Relaxed structures: Fm-3m Al(111) on Cmcm FeAl6(111)

22 cells of Al(111) on 3 of FeAl6(111), with [1-43] along [11-2]; the film is strained by −1.0% and −2.7% in the plane and +1.7% along its normal. The learned potential PET-MAD placed the film on the substrate, for up to three pairs of terminations. DFT then relaxed up to 6 Å on each side of the interface, with the rest of the substrate held and the rest of the film rigid, and the same atoms of each slab alone.

The interface (Al240Fe18), relaxed in r2SCAN+rVV10:
258
Lattice="0.6899 9.9193 0 -14.6296 0 0 0 0 38.4" pbc="T T F"
Al -13.296 6.612 6.695
Al -8.42 6.612 6.695
Al -3.543 6.612 6.695
Al -9.817 9.162 6.695
Al -4.941 9.162 6.695
Al -0.064 9.162 6.695
Al -9.913 2.34 6.892
Al -5.037 2.34 6.892
Al -0.16 2.34 6.892
Al -12.36 1.241 7.045
Al -7.483 1.241 7.045
Al -2.607 1.241 7.045
Al -12.243 3.994 6.975
Al -7.367 3.994 6.975
Al -2.49 3.994 6.975
Fe -12.326 8.796 7.311
Fe -7.45 8.796 7.311
Fe -2.573 8.796 7.311
Al -10.95 6.941 7.809
Al -6.074 6.941 7.809
Al -1.197 6.941 7.809
Al -9.789 4.702 8.1
Al -4.913 4.702 8.1
Al -0.036 4.702 8.1
Al -14.082 0.469 8.872
Al -9.205 0.469 8.872
Al -4.329 0.469 8.872
Fe -13.438 2.861 8.969
Fe -8.562 2.861 8.969
Fe -3.685 2.861 8.969
Al -10.987 9.232 9.163
Al -6.111 9.232 9.163
Al -1.234 9.232 9.163
Al -13.355 7.646 9.267
Al -8.478 7.646 9.267
Al -3.602 7.646 9.267
Al -11.03 2.459 9.477
Al -6.153 2.459 9.477
Al -1.276 2.459 9.477
Al -12.225 5.072 9.462
Al -7.348 5.072 9.462
Al -2.472 5.072 9.462
Al -10.58 6.861 10.785
Al -5.704 6.861 10.785
Al -0.827 6.861 10.785
Al -14.259 4.29 10.857
Al -9.382 4.29 10.857
Al -4.506 4.29 10.857
Al -13.012 1.732 11.143
Al -8.135 1.732 11.143
Al -3.259 1.732 11.143
Al -10.524 0.157 11.235
Al -5.648 0.157 11.235
Al -0.771 0.157 11.235
Fe -13.081 6.49 11.428
Fe -8.205 6.49 11.428
Fe -3.328 6.49 11.428
Al -12.266 8.899 11.553
Al -7.389 8.899 11.553
Al -2.513 8.899 11.553
Al -11.773 4.615 12.092
Al -6.897 4.615 12.092
Al -2.02 4.615 12.092
Al -10.54 2.433 12.504
Al -5.663 2.433 12.504
Al -0.787 2.433 12.504
Al -4.464 8.056 13.026
Al -9.345 8.052 13.059
Al 0.426 8.052 13.082
Fe -14.096 0.552 13.205
Fe -9.223 0.554 13.183
Fe -4.338 0.552 13.174
Al -14.167 5.29 13.447
Al -11.763 6.875 13.373
Al -6.907 6.875 13.358
Al -1.994 6.874 13.399
Al -9.294 5.286 13.463
Al -4.406 5.316 13.46
Al -8.045 2.744 13.741
Al -3.202 2.744 13.696
Al -11.713 0.174 13.818
Al -6.84 0.172 13.796
Al -1.957 0.201 13.81
Al -12.923 2.739 13.756
Al -10.102 1.971 15.137
Al -5.251 1.972 15.097
Al -1.58 4.456 15.06
Al -6.429 4.555 15.123
Al -0.329 1.93 15.164
Al -11.312 4.546 15.156
Al -8.214 9.27 15.32
Al -3.333 9.284 15.31
Al -5.694 7.652 15.383
Al -13.084 9.308 15.392
Al -10.598 7.73 15.456
Al -0.871 7.912 15.474
Fe -4.056 4.139 15.617
Fe -13.812 4.164 15.655
Fe -8.908 4.176 15.68
Al -13.094 6.566 15.729
Al -3.211 6.5 15.814
Al -8.181 6.55 15.765
Al -2.82 2.227 16.357
Al -7.639 2.304 16.444
Al -12.522 2.328 16.508
Al -6.409 0.078 16.666
Al -11.235 0.136 16.789
Al -1.478 0.214 17.095
Al -0.49 5.773 17.219
Fe -4.379 8.146 17.192
Al -10.016 5.72 17.449
Fe 0.487 8.113 17.413
Fe -9.266 8.153 17.376
Al -5.119 5.801 17.465
Al -5.212 2.971 17.606
Al -0.365 3.021 17.649
Al -10.014 2.974 17.655
Al -2.82 4.47 17.735
Al -12.577 4.697 17.734
Al -7.518 4.639 17.765
Al -13.673 0.363 17.947
Al -8.775 0.367 17.852
Al -4.117 0.398 17.901
Al -11.735 7.714 17.893
Al -6.853 7.782 17.871
Al -2.083 7.908 17.954
Al -14.032 6.419 19.619
Al -4.581 8.086 19.614
Al -9.309 7.202 19.716
Al -9.946 9.802 19.724
Al 0.064 8.994 19.782
Al -3.628 2.635 19.904
Al -1.006 1.756 20.046
Al -1.443 4.528 20.012
Al -5.779 0.877 20.142
Al -8.447 1.811 20.058
Al -11.028 2.685 20.136
Al -13.557 3.622 20.088
Al -6.271 3.561 20.081
Al -8.916 4.519 20.056
Al -4.113 5.36 20.073
Al -11.46 5.481 20.086
Al -6.723 6.27 20.152
Al -7.218 9.042 20.244
Al -2.424 9.881 20.292
Al -13.061 0.908 20.379
Al -2.026 7.143 20.414
Al -11.996 8.117 20.436
Al -9.397 3.037 22.447
Al -2.081 3.024 22.419
Al -4.671 3.936 22.419
Al 0.051 4.854 22.416
Al -9.864 5.76 22.444
Al -5.152 6.668 22.425
Al -8.933 0.337 22.476
Al -1.593 0.326 22.521
Al -4.209 1.254 22.477
Al -14.143 2.15 22.515
Al -6.812 2.122 22.493
Al -11.981 3.937 22.477
Al -7.272 4.824 22.487
Al -7.757 7.531 22.467
Al -0.388 7.553 22.462
Al -3.062 8.438 22.549
Al -10.299 8.453 22.459
Al -5.629 9.347 22.49
Al -11.499 1.225 22.56
Al -2.565 5.7 22.568
Al -12.469 6.604 22.554
Al -12.966 9.345 22.59
Al -7.351 0.644 24.853
Al -0.036 0.644 24.853
Al -9.948 1.545 24.853
Al -2.633 1.545 24.853
Al -12.545 2.447 24.853
Al -5.23 2.447 24.853
Al -7.827 3.349 24.853
Al -0.513 3.349 24.853
Al -10.425 4.25 24.853
Al -3.11 4.25 24.853
Al -13.022 5.152 24.853
Al -5.707 5.152 24.853
Al -8.304 6.054 24.853
Al -0.99 6.054 24.853
Al -10.902 6.956 24.853
Al -3.587 6.956 24.853
Al -13.499 7.858 24.853
Al -6.184 7.858 24.853
Al -8.781 8.759 24.853
Al -1.466 8.759 24.853
Al -11.378 9.661 24.853
Al -4.064 9.661 24.853
Al -10.496 0.042 27.188
Al -3.181 0.042 27.188
Al -13.093 0.944 27.188
Al -5.778 0.944 27.188
Al -8.375 1.846 27.188
Al -1.061 1.846 27.188
Al -10.973 2.748 27.188
Al -3.658 2.748 27.188
Al -13.57 3.649 27.188
Al -6.255 3.649 27.188
Al -8.852 4.551 27.188
Al -1.537 4.551 27.188
Al -11.449 5.453 27.188
Al -4.135 5.453 27.188
Al -14.047 6.355 27.188
Al -6.732 6.355 27.188
Al -9.329 7.256 27.188
Al -2.014 7.256 27.188
Al -11.926 8.158 27.188
Al -4.612 8.158 27.188
Al -7.209 9.06 27.188
Al 0.106 9.06 27.188
Al -8.934 0.355 29.518
Al -1.62 0.355 29.518
Al -11.532 1.257 29.518
Al -4.217 1.257 29.518
Al -14.129 2.158 29.518
Al -6.814 2.158 29.518
Al -9.411 3.06 29.518
Al -2.096 3.06 29.518
Al -12.008 3.962 29.518
Al -4.694 3.962 29.518
Al -7.291 4.864 29.518
Al 0.024 4.864 29.518
Al -9.888 5.766 29.518
Al -2.573 5.766 29.518
Al -12.485 6.667 29.518
Al -5.17 6.667 29.518
Al -7.768 7.569 29.518
Al -0.453 7.569 29.518
Al -10.365 8.471 29.518
Al -3.05 8.471 29.518
Al -12.962 9.373 29.518
Al -5.647 9.373 29.518
Al -7.361 0.662 31.864
Al -0.046 0.662 31.864
Al -9.959 1.563 31.864
Al -2.644 1.563 31.864
Al -12.556 2.465 31.864
Al -5.241 2.465 31.864
Al -7.838 3.367 31.864
Al -0.523 3.367 31.864
Al -10.435 4.269 31.864
Al -3.121 4.269 31.864
Al -13.033 5.17 31.864
Al -5.718 5.17 31.864
Al -8.315 6.072 31.864
Al -1 6.072 31.864
Al -10.912 6.974 31.864
Al -3.597 6.974 31.864
Al -13.509 7.876 31.864
Al -6.195 7.876 31.864
Al -8.792 8.777 31.864
Al -1.477 8.777 31.864
Al -11.389 9.679 31.864
Al -4.074 9.679 31.864

The strained slab of Fm-3m Al(111) alone (Al132), relaxed in r2SCAN+rVV10:
132
Lattice="0.6899 9.9193 0 -14.6296 0 0 0 0 25.6" pbc="T T F"
Al -10.488 0.014 6.956
Al -3.173 0.014 6.956
Al -13.085 0.915 6.956
Al -5.77 0.915 6.956
Al -8.367 1.817 6.956
Al -1.052 1.817 6.956
Al -10.964 2.719 6.956
Al -3.65 2.719 6.956
Al -13.562 3.621 6.956
Al -6.247 3.621 6.956
Al -8.844 4.523 6.956
Al -1.529 4.523 6.956
Al -11.441 5.424 6.956
Al -4.126 5.424 6.956
Al -14.039 6.326 6.956
Al -6.724 6.326 6.956
Al -9.321 7.228 6.956
Al -2.006 7.228 6.956
Al -11.918 8.13 6.956
Al -4.603 8.13 6.956
Al -7.2 9.031 6.956
Al 0.114 9.031 6.956
Al -8.914 0.321 9.303
Al -1.599 0.321 9.303
Al -11.511 1.223 9.303
Al -4.196 1.223 9.303
Al -14.108 2.124 9.303
Al -6.794 2.124 9.303
Al -9.391 3.026 9.303
Al -2.076 3.026 9.303
Al -11.988 3.928 9.303
Al -4.673 3.928 9.303
Al -7.27 4.83 9.303
Al 0.044 4.83 9.303
Al -9.868 5.731 9.303
Al -2.553 5.731 9.303
Al -12.465 6.633 9.303
Al -5.15 6.633 9.303
Al -7.747 7.535 9.303
Al -0.432 7.535 9.303
Al -10.344 8.437 9.303
Al -3.03 8.437 9.303
Al -12.942 9.338 9.303
Al -5.627 9.338 9.303
Al -7.353 0.634 11.632
Al -0.038 0.634 11.632
Al -9.95 1.536 11.632
Al -2.635 1.536 11.632
Al -12.547 2.437 11.632
Al -5.233 2.437 11.632
Al -7.83 3.339 11.632
Al -0.515 3.339 11.632
Al -10.427 4.241 11.632
Al -3.112 4.241 11.632
Al -13.024 5.143 11.632
Al -5.71 5.143 11.632
Al -8.307 6.044 11.632
Al -0.992 6.044 11.632
Al -10.904 6.946 11.632
Al -3.589 6.946 11.632
Al -13.501 7.848 11.632
Al -6.186 7.848 11.632
Al -8.784 8.749 11.632
Al -1.469 8.749 11.632
Al -11.381 9.651 11.632
Al -4.066 9.651 11.632
Al -10.498 0.033 13.967
Al -3.183 0.033 13.967
Al -13.095 0.934 13.967
Al -5.781 0.934 13.967
Al -8.378 1.836 13.967
Al -1.063 1.836 13.967
Al -10.975 2.738 13.967
Al -3.66 2.738 13.967
Al -13.572 3.64 13.967
Al -6.257 3.64 13.967
Al -8.855 4.541 13.967
Al -1.54 4.541 13.967
Al -11.452 5.443 13.967
Al -4.137 5.443 13.967
Al -14.049 6.345 13.967
Al -6.734 6.345 13.967
Al -9.331 7.247 13.967
Al -2.017 7.247 13.967
Al -11.929 8.148 13.967
Al -4.614 8.148 13.967
Al -7.211 9.05 13.967
Al 0.104 9.05 13.967
Al -8.937 0.345 16.297
Al -1.622 0.345 16.297
Al -11.534 1.247 16.297
Al -4.219 1.247 16.297
Al -14.131 2.149 16.297
Al -6.816 2.149 16.297
Al -9.414 3.05 16.297
Al -2.099 3.05 16.297
Al -12.011 3.952 16.297
Al -4.696 3.952 16.297
Al -7.293 4.854 16.297
Al 0.022 4.854 16.297
Al -9.89 5.756 16.297
Al -2.576 5.756 16.297
Al -12.488 6.657 16.297
Al -5.173 6.657 16.297
Al -7.77 7.559 16.297
Al -0.455 7.559 16.297
Al -10.367 8.461 16.297
Al -3.053 8.461 16.297
Al -12.964 9.363 16.297
Al -5.65 9.363 16.297
Al -7.364 0.652 18.644
Al -0.049 0.652 18.644
Al -9.961 1.554 18.644
Al -2.646 1.554 18.644
Al -12.558 2.455 18.644
Al -5.243 2.455 18.644
Al -7.841 3.357 18.644
Al -0.526 3.357 18.644
Al -10.438 4.259 18.644
Al -3.123 4.259 18.644
Al -13.035 5.161 18.644
Al -5.72 5.161 18.644
Al -8.317 6.062 18.644
Al -1.003 6.062 18.644
Al -10.915 6.964 18.644
Al -3.6 6.964 18.644
Al -13.512 7.866 18.644
Al -6.197 7.866 18.644
Al -8.794 8.768 18.644
Al -1.479 8.768 18.644
Al -11.392 9.669 18.644
Al -4.077 9.669 18.644
